Relaxed point defects in BaCaO4 (C2/m)

Each is one defect in a periodic cell, named by the atoms that it adds and removes. Nearby atoms may have rearranged, and its site needn't be the most stable one. Unless it was free, the lattice is the bulk crystal's, which may come from another functional.

One Ba vacancy (Ba8Ca9O36, charge -2), relaxed in r2SCAN:
53
Lattice="-3.9218 8.6909 -0.0347 -7.4077 1.7382 6.228 4.3578 6.9527 6.3321" pbc="T T T"
O -1.618 5.002 1.188
O -1.663 1.689 1.465
O -0.499 5.303 2.15
O -4.361 6.931 2.22
O -0.456 1.926 2.331
Ca -1.936 3.567 3.026
Ca -5.584 8.731 3.052
Ca -1.833 10.448 3.08
Ca -1.584 7.051 3.235
O -7.012 7.039 4.049
O -3.054 5.39 4.086
O 0.729 6.828 4.112
O -6.982 10.468 4.114
O -3.094 8.71 4.164
O -3.066 12.19 4.153
O -5.684 3.468 4.752
O 2.033 7.013 4.849
O -1.804 8.727 4.935
O -1.779 12.208 4.929
O -1.856 5.129 4.963
O -5.861 6.79 4.982
O -5.789 10.286 5.012
Ba -7.411 4.821 6.207
Ba -7.5 8.583 6.187
Ba -7.455 12.107 6.214
Ba 0.489 5.275 6.312
Ba -3.507 6.922 6.266
Ba 0.526 8.81 6.34
Ba -3.445 10.458 6.263
Ba 0.439 12.574 6.313
O -1.181 7.104 7.502
O -1.101 10.603 7.536
O -5.19 5.188 7.591
O -5.163 8.672 7.565
O -5.11 12.259 7.555
O -9.007 10.374 7.676
O -1.289 13.92 7.771
O -3.904 5.181 8.369
O 0.007 6.911 8.402
O -3.885 8.655 8.358
O -7.694 10.544 8.401
O -3.917 11.986 8.436
O 0.043 10.345 8.474
Ca -5.386 10.324 9.281
Ca -5.138 6.927 9.439
Ca -1.311 12.168 9.424
Ca -1.389 8.653 9.463
Ca -5.032 13.813 9.498
O -6.513 15.457 10.19
O -2.612 10.453 10.303
O -6.465 12.075 10.37
O -5.308 15.697 11.057
O -5.36 12.392 11.343

One Ca vacancy (Ba9Ca8O36, charge -2), loosely relaxed in r2SCAN:
53
Lattice="-3.9218 8.6909 -0.0347 -7.4077 1.7382 6.228 4.3578 6.9527 6.3321" pbc="T T T"
Ba -4.009 8.667 0.14
O -1.621 1.861 1.289
O -1.606 5.304 1.256
O -4.18 6.753 1.932
O -0.333 1.855 2.052
O -0.432 5.142 2.189
Ca -1.864 6.911 3.019
Ca -1.806 3.364 3.101
Ca -5.602 5.328 3.129
Ca -1.912 10.397 3.074
O -3.085 5.137 4.13
O -3.134 12.187 4.131
O -7.077 6.834 4.178
O 0.844 6.996 4.182
O -3.053 8.639 4.168
O -7.148 10.621 4.261
O -1.838 5.362 4.94
O -5.787 6.83 4.939
O 2.136 6.908 4.942
O -1.774 8.78 4.942
O -1.855 12.168 4.912
O -5.803 3.383 4.977
O -5.829 10.67 4.966
Ba -7.312 8.712 6.059
Ba -7.406 5.216 6.231
Ba -3.507 6.978 6.244
Ba -3.51 10.416 6.218
Ba 0.447 12.102 6.183
Ba 0.455 8.654 6.311
Ba -7.416 12.236 6.339
Ba -3.454 13.909 6.302
O -9.089 10.464 7.536
O -5.182 5.283 7.625
O -1.27 6.838 7.608
O -5.182 8.725 7.617
O -1.211 10.267 7.618
O -5.112 12.139 7.604
O -1.141 13.654 7.556
O 0.002 7.011 8.387
O -3.889 8.653 8.375
O -7.852 10.38 8.384
O 0.032 10.508 8.429
O -3.836 12.152 8.39
O -3.958 5.199 8.492
Ca -5.33 6.965 9.353
Ca -5.12 10.418 9.436
Ca -1.176 8.733 9.549
Ca -5.05 13.936 9.453
O -6.497 12.187 10.291
O -2.613 10.5 10.371
O -6.523 15.695 10.368
O -5.28 12.085 11.168
O -5.289 15.604 11.219

One Ca vacancy (Ba9Ca8O36, charge -1, atomic moments summing to 0.9 μB), loosely relaxed in r2SCAN:
53
Lattice="-3.9218 8.6909 -0.0347 -7.4077 1.7382 6.228 4.3578 6.9527 6.3321" pbc="T T T"
Ba -3.987 8.641 0.113
O -1.611 5.267 1.277
O -1.636 1.851 1.37
O -4.183 6.745 1.949
O -0.405 1.861 2.081
O -0.397 5.16 2.157
Ca -1.879 6.926 3.02
Ca -5.613 5.244 3.06
Ca -1.801 3.464 3.169
Ca -1.707 10.409 3.165
O -3.109 12.152 4.114
O -3.116 5.204 4.153
O -7.016 6.814 4.165
O 0.861 6.986 4.199
O -3.065 8.69 4.153
O -7.142 10.638 4.235
O -1.818 5.311 4.91
O -5.774 6.827 4.875
O -1.786 8.749 4.929
O -5.831 10.65 4.943
O -1.841 12.156 4.915
O -5.794 3.416 4.951
O 2.143 6.937 4.979
Ba -7.331 8.739 6.07
Ba -7.401 5.204 6.224
Ba -3.468 6.983 6.245
Ba -3.535 10.431 6.222
Ba 0.459 12.094 6.227
Ba -3.505 3.543 6.337
Ba 0.404 8.651 6.306
Ba -3.435 13.901 6.304
O -5.148 5.275 7.624
O -1.262 6.882 7.621
O -5.19 8.699 7.581
O -1.23 10.324 7.646
O -9.091 10.474 7.559
O -5.125 12.166 7.612
O -1.136 13.684 7.569
O 0.015 6.961 8.401
O -3.907 8.657 8.359
O -7.833 10.361 8.369
O 0.063 10.446 8.408
O -3.858 12.183 8.413
O -3.903 5.237 8.464
Ca -5.336 6.969 9.349
Ca -5.113 10.408 9.44
Ca -5.244 13.924 9.364
Ca -1.168 8.719 9.538
O -6.548 12.145 10.323
O -2.647 10.476 10.399
O -6.541 15.708 10.381
O -5.312 12.088 11.174
O -5.284 15.595 11.195

One O vacancy (Ba9Ca9O35, charge -2), relaxed in r2SCAN:
53
Lattice="-3.9218 8.6909 -0.0347 -7.4077 1.7382 6.228 4.3578 6.9527 6.3321" pbc="T T T"
Ba -3.838 8.782 0.103
O -1.779 1.735 1.404
O -1.679 5.201 1.472
O -0.503 1.779 2.208
O -0.398 5.32 2.239
O -4.351 6.94 2.21
Ca -1.917 7.002 3.056
Ca -5.849 8.7 3.083
Ca -1.689 10.333 3.078
Ca -1.859 3.502 3.172
O -7.009 6.921 4.126
O -3.169 8.75 4.133
O -3.126 5.22 4.192
O 0.923 6.863 4.161
O -7.104 10.476 4.163
O -2.999 12.187 4.172
O -5.739 3.656 4.948
O -5.736 7.021 4.91
O -1.864 8.634 4.86
O -5.797 10.404 4.901
O -1.698 12.142 4.927
O -1.837 5.172 4.966
O 2.19 6.988 4.97
Ba 0.497 8.916 5.912
Ba -3.49 6.962 6.216
Ba -7.483 8.671 6.25
Ba -3.44 10.441 6.221
Ba -7.458 5.259 6.277
Ba 0.484 5.332 6.326
Ba 0.524 12.266 6.382
Ba -7.384 12.079 6.467
O -4.942 12.226 7.409
O -1.008 7.248 7.479
O -5.137 8.741 7.609
O -9.016 10.308 7.622
O -1.189 10.528 7.601
O -5.063 5.208 7.694
O -1.215 13.969 7.683
O -3.721 5.473 8.319
O -3.826 8.679 8.35
O 0.042 10.373 8.439
O -3.826 12.084 8.399
O -4.066 15.332 8.528
Ca -1.243 8.584 9.385
O -6.949 11.591 9.396
Ca -1.368 12.134 9.437
Ca -5.546 13.494 9.424
Ca -5.082 6.951 9.477
Ca -5.076 10.396 9.458
O -2.592 10.298 10.439
O -6.532 15.499 10.376
O -5.378 15.866 11.255
O -5.243 12.428 11.403

One O vacancy (Ba9Ca9O35, charge -1, atomic moments summing to 0.9 μB), loosely relaxed in r2SCAN:
53
Lattice="-3.9218 8.6909 -0.0347 -7.4077 1.7382 6.228 4.3578 6.9527 6.3321" pbc="T T T"
Ba -3.78 8.735 0.111
O -1.71 1.746 1.368
O -1.702 5.214 1.387
O -4.304 6.883 2.128
O -0.455 1.758 2.198
O -0.43 5.288 2.178
Ca -1.79 3.506 3.144
Ca -1.916 6.994 3.05
Ca -5.784 8.697 3.072
Ca -1.677 10.41 3.143
O -7 6.919 4.097
O -3.161 8.747 4.125
O -7.07 10.458 4.1
O -3.061 12.186 4.126
O -3.138 5.212 4.153
O 0.898 6.904 4.17
O -5.741 3.62 4.92
O -1.841 5.226 4.91
O -5.719 7.017 4.871
O -1.857 8.637 4.859
O -5.79 10.441 4.883
O -1.797 12.199 4.935
O 2.165 6.964 4.988
Ba 0.468 8.767 6.145
Ba -3.486 6.973 6.245
Ba -3.48 10.426 6.224
Ba -7.425 5.257 6.266
Ba 0.444 5.259 6.297
Ba -7.448 8.69 6.252
Ba -7.426 12.157 6.262
Ba 0.465 12.161 6.283
O -1.16 7.094 7.547
O -5.096 12.168 7.51
O -5.124 5.236 7.638
O -5.159 8.742 7.64
O -1.222 10.502 7.606
O -1.195 13.966 7.643
O -8.825 10.419 7.724
O -3.811 5.306 8.356
O -3.846 8.694 8.372
O 0.027 10.342 8.425
O -3.852 12.13 8.355
O -3.974 15.435 8.478
Ca -5.146 6.974 9.439
Ca -1.294 8.608 9.398
Ca -1.32 12.141 9.423
Ca -5.399 13.684 9.377
Ca -5.018 10.455 9.561
O -6.876 11.826 9.983
O -2.614 10.307 10.438
O -6.544 15.53 10.37
O -5.344 15.773 11.24
O -5.213 12.282 11.272

One interstitial Ca atom (Ba9Ca10O36, charge +2), loosely relaxed in r2SCAN:
55
Lattice="-3.9218 8.6909 -0.0347 -7.4077 1.7382 6.228 4.3578 6.9527 6.3321" pbc="T T T"
O -1.609 1.778 1.295
O -1.541 5.306 1.312
O -0.337 1.703 2.03
O -4.264 6.968 2.04
O -0.287 5.135 2.116
Ca -1.677 3.496 3.036
Ca -5.506 5.244 3.092
Ca -1.719 6.959 3.13
Ca -5.606 8.639 3.052
Ca -2.431 10.443 3.211
O -3.127 5.247 3.938
O -6.95 10.281 3.91
O -6.98 6.892 4.069
O -3.235 8.562 4.237
O -3.284 12.291 4.249
O 0.835 7.01 4.288
O -5.68 10.436 4.698
O -5.901 3.475 4.752
O -1.892 5.207 4.789
O -5.703 6.931 4.832
O -1.854 8.755 4.801
O -1.919 12.077 4.845
O 2.115 6.807 5.043
Ba -3.644 3.375 5.626
Ba -7.332 5.253 6.239
Ba -7.239 8.701 6.235
Ba -3.414 6.882 6.3
Ba -3.548 10.397 6.349
Ba 0.435 12.177 6.305
Ba -3.518 13.896 6.33
Ba 0.423 8.687 6.373
O -5.391 12.161 7.062
O -1.252 10.479 7.632
O -1.186 6.879 7.713
O -5.065 8.57 7.666
O -1.222 13.874 7.651
O -4.901 4.951 7.76
O -8.783 10.709 7.811
O -4.634 12.195 8.347
O -3.798 8.695 8.434
O -7.544 10.06 8.398
O 0.089 7.096 8.472
O 0.004 10.399 8.454
Ca -7.052 12.245 8.535
O -3.812 5.654 8.553
Ca -1.526 8.704 9.287
Ca -5.45 6.974 9.408
Ca -4.981 10.245 9.687
Ca -4.809 14.147 9.716
O -2.788 10.565 10.32
O -6.424 15.637 10.496
O -6.521 12.138 10.615
O -5.177 12.205 11.211
O -5.182 15.813 11.323
Ba -6.966 17.353 12.517

One interstitial Ca atom (Ba9Ca10O36, charge +1, atomic moments summing to 0.9 μB), loosely relaxed in r2SCAN:
55
Lattice="-3.9218 8.6909 -0.0347 -7.4077 1.7382 6.228 4.3578 6.9527 6.3321" pbc="T T T"
Ba -3.909 8.706 -0.01
O -1.632 1.834 1.236
O -1.572 5.288 1.326
O -4.271 6.954 2.013
O -0.451 1.664 2.094
O -0.32 5.138 2.144
Ca -1.72 3.496 3.039
Ca -5.522 5.259 3.08
Ca -5.654 8.61 3.07
Ca -2.471 10.415 3.145
Ca -1.715 6.945 3.163
O -6.945 10.303 3.884
O -3.155 5.232 3.959
O -7.017 6.891 4.085
O -3.295 12.268 4.223
O 0.887 6.885 4.254
O -3.252 8.507 4.272
O -5.939 3.462 4.684
O -5.717 10.428 4.737
O -1.919 5.174 4.806
O -5.706 6.939 4.807
O -1.861 8.757 4.792
O -1.933 12.024 4.814
O 2.16 6.792 5.037
O -9.474 8.884 5.119
Ba -3.721 3.341 5.655
Ba -7.307 5.239 6.248
Ba 0.433 12.189 6.225
Ba -7.229 8.686 6.286
Ba 0.444 8.67 6.342
Ba -3.571 10.368 6.301
Ba -3.517 13.868 6.299
Ba -3.418 6.777 6.415
O -5.419 12.155 7.063
O -1.094 6.965 7.632
O -1.256 10.52 7.574
O -1.238 13.888 7.639
O -5.042 4.869 7.681
O -5.043 8.514 7.655
O -8.76 10.647 7.846
O -4.649 12.222 8.341
O -3.789 8.749 8.418
O 0.001 10.441 8.395
O 0.116 7.148 8.495
O -7.506 10.06 8.458
Ca -7.125 12.336 8.543
O -3.305 5.8 8.887
Ca -1.533 8.775 9.222
Ca -5.305 6.814 9.353
Ca -5.05 10.25 9.657
Ca -4.888 14.217 9.668
O -2.825 10.62 10.26
O -6.544 12.008 10.617
O -6.322 15.823 10.577
O -5.203 12.297 11.174

One interstitial O atom (Ba9Ca9O37, charge -2), loosely relaxed in r2SCAN:
55
Lattice="-3.9218 8.6909 -0.0347 -7.4077 1.7382 6.228 4.3578 6.9527 6.3321" pbc="T T T"
O -1.592 1.941 1.332
O -1.687 5.283 1.334
O -4.359 6.925 2.039
O -0.32 1.734 2.092
O -0.38 5.185 2.064
Ca -1.847 10.427 3.042
Ca -1.633 3.491 3.143
Ca -1.87 6.944 3.072
Ca -5.402 8.737 3.305
O -6.977 10.418 4.048
O -3.113 5.163 4.098
O -6.955 7.041 4.109
O -3.128 8.65 4.091
O 0.731 6.971 4.194
O -3.225 12.092 4.246
O -1.738 12.236 4.391
O -1.805 5.286 4.841
O 2.087 6.923 4.843
O -1.835 8.706 4.84
O -5.73 3.537 4.906
O -5.747 10.502 4.912
O -5.729 7.036 4.978
Ba -7.427 5.248 6.11
Ba -3.455 3.505 6.196
Ba -7.445 8.706 6.194
Ba -3.463 6.965 6.28
Ba 0.51 8.575 6.342
Ba 0.252 12.147 6.251
Ba -3.419 13.891 6.343
Ba -3.394 10.375 6.385
O -1.998 12.146 7.098
O -9.07 10.503 7.503
O -5.156 5.283 7.649
O -5.279 8.713 7.592
O -5.161 12.114 7.609
O -1.31 6.804 7.65
O -1.198 9.735 7.711
O -1.186 14.566 7.75
O -3.793 5.067 8.229
O -4.018 8.593 8.397
O -7.844 10.35 8.352
O -0.053 10.436 8.384
O -0.067 6.889 8.48
O -4.181 12.198 8.743
Ca -1.574 12.192 9.189
Ca -5.545 7.019 9.27
Ca -5.423 10.401 9.344
Ca -5.529 13.931 9.345
Ca -1.094 8.663 9.625
O -2.626 10.423 10.415
O -6.654 12.112 10.428
O -6.587 15.739 10.412
O -5.338 15.599 11.235
O -5.416 12.128 11.273
Ba -3.054 8.721 12.489

One interstitial O atom (Ba9Ca9O37, charge -1, atomic moments summing to 0.9 μB), loosely relaxed in r2SCAN:
55
Lattice="-3.9218 8.6909 -0.0347 -7.4077 1.7382 6.228 4.3578 6.9527 6.3321" pbc="T T T"
O -1.62 1.859 1.34
O -1.683 5.253 1.325
O -4.268 6.972 2.043
O -0.321 1.752 2.074
O -0.382 5.224 2.07
Ca -1.644 3.494 3.134
Ca -1.864 6.968 3.065
Ca -1.839 10.435 3.092
Ca -5.507 5.258 3.181
Ca -5.482 8.751 3.201
O -6.995 10.436 4.037
O -3.154 5.176 4.074
O -6.948 7.02 4.08
O -3.147 8.675 4.13
O 0.728 6.888 4.207
O -3.277 12.089 4.261
O -1.814 12.223 4.578
O -1.864 5.291 4.836
O -5.732 3.518 4.872
O 2.077 6.912 4.868
O -5.707 6.993 4.927
O -1.857 8.731 4.889
O -5.756 10.477 4.89
Ba -7.467 5.245 6.117
Ba -3.522 3.487 6.207
Ba -7.444 8.711 6.172
Ba -3.475 6.975 6.284
Ba 0.5 8.567 6.302
Ba 0.34 12.158 6.263
Ba -3.463 10.424 6.39
Ba -3.454 13.841 6.38
O -1.869 12.124 7.414
O -9.092 10.459 7.542
O -5.305 12.128 7.505
O -1.282 6.874 7.632
O -5.24 8.698 7.581
O -1.143 9.996 7.603
O -5.215 5.255 7.653
O -1.138 14.389 7.669
O -3.855 5.138 8.276
O -3.993 8.616 8.415
O -7.84 10.389 8.36
O 0.036 10.379 8.408
O -0.039 6.879 8.469
O -4.26 12.159 8.569
Ca -5.465 6.964 9.304
Ca -5.465 10.386 9.324
Ca -5.514 13.909 9.323
Ca -1.203 8.66 9.491
O -2.616 10.467 10.36
O -6.673 12.116 10.412
O -6.611 15.714 10.392
O -5.41 12.137 11.219
O -5.336 15.628 11.181
Ba -3.039 8.743 12.47

One interstitial O atom (Ba9Ca9O37, charge +1, atomic moments summing to 0.9 μB), loosely relaxed in r2SCAN:
55
Lattice="-3.9218 8.6909 -0.0347 -7.4077 1.7382 6.228 4.3578 6.9527 6.3321" pbc="T T T"
O -1.664 1.706 1.349
O -1.568 4.959 1.311
O -2.203 7.571 1.305
O -0.36 1.718 2.092
O -0.348 5.259 2.115
O -4.464 6.934 2.206
Ca -1.675 3.484 3.128
Ca -5.637 8.782 3.127
Ca -1.575 10.567 3.308
Ca -1.48 6.952 3.399
O -3.011 5.273 4.117
O -6.988 6.971 4.08
O 0.759 7.026 4.125
O -2.979 8.763 4.088
O -7.001 10.493 4.092
O -3.058 12.216 4.169
O -5.699 6.923 4.797
O -5.767 3.414 4.86
O 2.016 6.972 4.902
O -5.729 10.434 4.888
O -1.772 5.199 4.961
O -1.788 8.747 5.003
O -1.786 12.278 4.971
Ba -3.415 3.552 6.177
Ba -7.334 5.172 6.248
Ba -7.427 8.659 6.17
Ba 0.416 5.229 6.322
Ba -3.48 7.001 6.258
Ba 0.454 8.752 6.35
Ba -3.475 10.466 6.265
Ba 0.554 12.201 6.36
O -9.024 10.602 7.495
O -5.102 5.142 7.624
O -1.232 6.984 7.627
O -5.186 8.699 7.572
O -1.218 10.458 7.635
O -5.146 12.15 7.638
O -1.279 13.915 7.743
O -3.826 5.332 8.382
O 0.048 6.932 8.413
O -3.92 8.726 8.379
O -7.837 10.6 8.363
O -3.857 12.22 8.391
O 0.034 10.441 8.465
Ca -5.298 6.984 9.335
Ca -5.327 13.929 9.342
Ca -1.283 8.658 9.415
Ca -5.185 10.472 9.404
Ca -1.434 12.066 9.409
O -2.696 10.382 10.412
O -6.604 12.177 10.425
O -6.635 15.64 10.373
O -5.309 15.658 11.074
O -5.294 12.201 11.151
Ba -3.207 8.715 12.41

Ba in place of one O atom (Ba10Ca9O35, charge +2), loosely relaxed in r2SCAN:
54
Lattice="-3.9218 8.6909 -0.0347 -7.4077 1.7382 6.228 4.3578 6.9527 6.3321" pbc="T T T"
Ba -3.864 8.691 0.035
O -1.662 1.747 1.324
O -1.769 5.148 1.335
O -0.521 5.483 2.108
O -4.392 7.027 2.116
O -0.46 1.769 2.175
Ca -2.29 6.866 2.946
Ca -2.27 10.506 2.975
Ca -5.818 8.709 3.054
Ca -1.682 3.551 3.188
Ca -5.541 5.261 3.189
O -7.022 10.501 4.048
O -7 6.906 4.115
O -3.234 5.095 4.162
O -3.19 8.652 4.213
O -3.279 12.223 4.167
O 0.819 6.655 4.308
O -1.747 8.753 4.625
O -1.914 5.317 4.835
O 2.15 7.129 4.814
O -5.737 6.988 4.919
O -5.814 10.39 4.927
O -1.963 12.178 4.879
O -5.599 3.399 5.018
Ba -7.542 8.647 6.079
Ba -3.456 3.514 6.233
Ba -3.491 10.403 6.209
Ba -7.409 5.288 6.307
Ba -3.473 6.945 6.269
Ba 0.275 12.191 6.313
Ba -3.557 13.896 6.308
Ba 0.479 8.698 6.396
O -5.103 5.293 7.671
O -1.216 6.946 7.688
O -9.01 10.402 7.69
O -1.32 10.36 7.735
O -1.286 13.912 7.665
O -5.135 12.002 7.829
O -5.142 8.832 7.853
O -3.738 8.516 8.292
O 0.014 10.471 8.416
O -3.753 12.286 8.351
O 0.063 6.933 8.468
O -7.843 13.561 8.473
Ba -7.035 10.373 9.093
Ca -5.29 13.896 9.406
Ca -5.071 6.915 9.495
Ca -1.13 8.67 9.51
Ca -4.215 10.387 9.497
O -2.704 7.116 10.398
O -2.461 10.513 10.603
O -6.635 12.374 10.601
O -5.241 12.013 11.01
O -5.404 15.532 11.174

Ca in place of one O atom (Ba9Ca10O35, charge +2), relaxed in r2SCAN:
54
Lattice="-3.9218 8.6909 -0.0347 -7.4077 1.7382 6.228 4.3578 6.9527 6.3321" pbc="T T T"
O -1.598 1.733 1.348
O -1.754 5.135 1.347
O -0.498 5.46 2.115
O -4.349 7.005 2.086
O -0.387 1.724 2.193
Ca -2.253 6.849 2.953
Ca -5.816 8.678 3.026
Ca -2.196 10.527 3.023
Ca -1.681 3.519 3.178
Ca -5.522 5.252 3.189
O -7.055 10.477 4.011
O -6.954 6.884 4.12
O 0.672 3.647 4.163
O -3.226 5.11 4.167
O 0.918 7.02 4.306
O -3.007 8.693 4.262
O -1.518 8.645 4.479
O -5.816 10.393 4.847
O -1.908 5.286 4.854
O -5.679 7.022 4.904
O -1.974 12.108 4.88
O -5.66 3.47 4.995
O 2.234 6.968 5.009
Ba -7.533 8.638 6.071
Ba -3.482 3.486 6.233
Ba 0.307 12.121 6.206
Ba 0.411 5.247 6.298
Ba -7.346 5.277 6.325
Ba -3.438 6.967 6.298
Ba -11.194 10.412 6.288
Ba -3.605 10.458 6.289
Ba 0.502 8.688 6.425
O -1.319 10.296 7.629
O -1.25 13.822 7.649
O -5.074 5.337 7.699
O -1.223 6.939 7.672
O -8.849 10.404 7.72
O -5.294 11.985 7.79
O -5.401 8.948 7.863
O -3.989 8.674 8.317
O -0.036 10.49 8.392
O -3.923 12.249 8.357
O 0.033 6.898 8.486
O -7.805 13.606 8.478
Ca -7.145 10.322 9.042
Ca -5.387 13.889 9.351
Ca -5.158 6.975 9.498
Ca -1.168 8.685 9.496
Ca -4.487 10.463 9.714
O -6.656 15.759 10.334
O -2.502 10.471 10.507
O -6.476 11.999 10.464
O -5.408 15.57 11.134
O -5.194 12.196 11.198

Ca in place of one O atom (Ba9Ca10O35, charge +3, atomic moments summing to 0.9 μB), loosely relaxed in r2SCAN:
54
Lattice="-3.9218 8.6909 -0.0347 -7.4077 1.7382 6.228 4.3578 6.9527 6.3321" pbc="T T T"
O -1.599 1.742 1.345
O -1.72 5.143 1.393
O -0.491 5.478 2.128
O -4.347 6.976 2.067
O -0.391 1.71 2.189
Ca -2.262 6.889 2.953
Ca -5.817 8.666 3.013
Ca -2.208 10.517 3.009
Ca -1.685 3.466 3.186
Ca -5.533 5.235 3.172
O -7.051 10.461 4.016
O -3.205 5.111 4.15
O -6.956 6.874 4.118
O 0.66 3.641 4.167
O 0.948 7.025 4.278
O -3.003 8.696 4.27
O -1.519 8.666 4.493
O -1.89 5.297 4.811
O -5.678 7.014 4.886
O -5.815 10.389 4.853
O -1.976 12.11 4.857
O -5.648 3.472 4.981
O 2.233 6.966 4.997
Ba -7.531 8.646 6.048
Ba -3.485 3.495 6.224
Ba 0.294 12.108 6.211
Ba -7.325 5.261 6.316
Ba 0.408 5.255 6.302
Ba -3.441 6.962 6.294
Ba -11.189 10.426 6.289
Ba -3.583 10.465 6.274
Ba 0.494 8.7 6.436
O -1.258 13.838 7.646
O -5.061 5.329 7.714
O -1.233 6.944 7.683
O -1.316 10.324 7.653
O -8.849 10.405 7.718
O -5.301 11.931 7.815
O -5.438 8.932 7.871
O -4.047 8.694 8.311
O -3.941 12.251 8.348
O -0.018 10.485 8.391
O 0.02 6.893 8.492
O -7.794 13.587 8.484
Ca -7.15 10.36 9.041
Ca -5.396 13.891 9.353
Ca -5.13 6.937 9.513
Ca -1.157 8.7 9.505
Ca -4.486 10.487 9.737
O -2.754 7.081 10.379
O -2.504 10.466 10.514
O -6.46 12.008 10.482
O -5.428 15.564 11.119
O -5.186 12.219 11.214

O in place of one Ba atom (Ba8Ca9O37, charge -2), loosely relaxed in r2SCAN:
54
Lattice="-3.9218 8.6909 -0.0347 -7.4077 1.7382 6.228 4.3578 6.9527 6.3321" pbc="T T T"
O -1.526 4.92 1.169
O -1.685 1.681 1.492
O -0.537 5.366 2.217
O -4.272 6.96 2.199
O -0.458 1.916 2.329
Ca -1.874 3.576 3.086
Ca -5.555 8.72 3.05
Ca -1.958 10.501 3.056
Ca -5.499 5.24 3.16
Ca -1.678 7.12 3.241
O -3.051 5.414 4.129
O -6.938 7.057 4.056
O -7 10.518 4.137
O 0.502 6.921 4.217
O -3.146 8.779 4.204
O -3.124 12.27 4.186
O -5.593 3.474 4.76
O 1.86 7.14 4.81
O -1.888 5.089 5.032
O -5.863 6.709 5.047
O -1.898 8.665 5.033
O -5.799 10.27 4.999
O -1.858 12.002 4.957
Ba -7.416 4.7 6.18
Ba -3.506 6.934 6.346
Ba -7.444 8.556 6.252
Ba 0.449 8.805 6.323
Ba -3.507 10.448 6.306
Ba -7.455 12.112 6.267
Ba 0.455 12.45 6.296
Ba -3.35 13.968 6.283
O -5.233 5.209 7.592
O -5.234 8.69 7.627
O -9.025 10.373 7.642
O -1.13 10.521 7.604
O -5.112 12.26 7.593
O -1.169 6.922 7.667
O -1.215 13.855 7.782
O -3.922 8.732 8.35
O -3.994 5.268 8.441
O 0.144 6.993 8.392
O 0.129 10.451 8.417
O -3.87 12.016 8.412
O -7.782 10.638 8.464
Ca -5.417 10.437 9.309
Ca -5.338 7.047 9.418
Ca -1.17 8.731 9.518
Ca -4.861 13.796 9.471
O -6.383 15.506 10.193
O -2.482 10.491 10.252
O -6.506 12.253 10.389
O -3.524 7.473 10.91
O -5.138 15.612 11.024
O -5.249 12.194 11.204

O in place of one Ba atom (Ba8Ca9O37, charge -1, atomic moments summing to 0.9 μB), loosely relaxed in r2SCAN:
54
Lattice="-3.9218 8.6909 -0.0347 -7.4077 1.7382 6.228 4.3578 6.9527 6.3321" pbc="T T T"
O -1.482 4.942 1.216
O -1.706 1.712 1.537
O -0.471 5.373 2.238
O -0.434 1.898 2.316
O -4.3 6.87 2.265
Ca -5.522 8.708 3.049
Ca -1.808 3.562 3.141
Ca -5.689 5.233 3.124
Ca -1.923 10.47 3.072
Ca -1.702 7.089 3.231
O -6.977 7.091 4.042
O -3.021 5.361 4.165
O 0.602 6.941 4.166
O -3.15 8.75 4.206
O -7.045 10.507 4.164
O -3.121 12.23 4.191
O -5.571 3.502 4.743
O 1.902 7.195 4.853
O -5.919 6.708 5.037
O -1.868 8.694 4.984
O -5.793 10.324 4.951
O -1.851 12.066 4.963
O -1.821 5.155 5.055
Ba -7.428 4.674 6.183
Ba -7.451 8.593 6.235
Ba 0.573 5.291 6.303
Ba -3.495 6.93 6.327
Ba 0.451 8.826 6.31
Ba -3.498 10.442 6.304
Ba -7.418 12.138 6.29
Ba 0.481 12.39 6.395
O -5.247 5.209 7.587
O -5.25 8.711 7.566
O -9.031 10.383 7.645
O -5.056 12.268 7.614
O -1.169 6.969 7.73
O -1.153 10.491 7.653
O -1.188 13.862 7.765
O -4.003 5.246 8.431
O 0.185 6.97 8.374
O -3.985 8.703 8.369
O 0.152 10.544 8.393
O -7.766 10.591 8.44
O -3.837 11.983 8.453
Ca -5.467 6.995 9.269
Ca -5.443 10.431 9.298
Ca -4.854 13.797 9.446
Ca -0.969 8.77 9.494
O -6.491 15.621 10.157
O -2.488 10.305 10.323
O -6.503 12.32 10.399
O -3.639 7.381 10.881
O -5.263 15.623 10.972
O -5.251 12.223 11.212

O in place of one Ba atom (Ba8Ca9O37, charge +1, atomic moments summing to 2.6 μB), loosely relaxed in r2SCAN:
54
Lattice="-3.9218 8.6909 -0.0347 -7.4077 1.7382 6.228 4.3578 6.9527 6.3321" pbc="T T T"
O -1.502 4.988 1.33
O -1.78 1.703 1.674
O -0.513 1.785 2.25
O -0.415 5.43 2.269
O -4.271 6.776 2.316
Ca -1.943 7.069 3.071
Ca -5.47 8.591 3.14
Ca -1.7 10.439 3.174
Ca -1.585 3.653 3.329
O -7.031 7.096 4.047
O -6.998 10.599 4.106
O -2.993 5.281 4.23
O -3.182 8.803 4.178
O -3.103 12.2 4.158
O 0.973 6.977 4.257
O -5.653 3.42 4.71
O -5.765 10.344 4.827
O -1.886 8.648 4.903
O -5.949 6.671 5.011
O 2.125 7.414 5.041
O -1.865 12.006 4.975
O -1.758 5.224 5.091
Ba -7.501 4.782 6.169
Ba -7.484 8.62 6.233
Ba -3.463 6.939 6.31
Ba 0.322 8.837 6.269
Ba -3.52 10.434 6.301
Ba -7.355 12.17 6.319
Ba -3.27 13.994 6.268
Ba 0.486 12.385 6.372
O -5.261 8.708 7.495
O -5.253 5.132 7.551
O -9.038 10.447 7.598
O -5 12.257 7.609
O -1.169 6.94 7.76
O -1.257 10.443 7.763
O -1.117 13.91 7.779
O 0.216 6.96 8.341
O -4.001 5.243 8.377
O -4.044 8.693 8.362
O -7.76 10.465 8.398
O 0.061 10.559 8.414
O -3.794 12.011 8.466
Ca -5.481 6.94 9.161
Ca -5.428 10.448 9.267
Ca -0.903 8.679 9.441
Ca -1.472 12.229 9.36
Ca -4.924 13.822 9.405
O -2.675 7.091 10.178
O -2.484 10.173 10.37
O -6.548 12.316 10.368
O -3.768 7.363 10.91
O -5.348 15.646 10.945
O -5.319 12.261 11.214
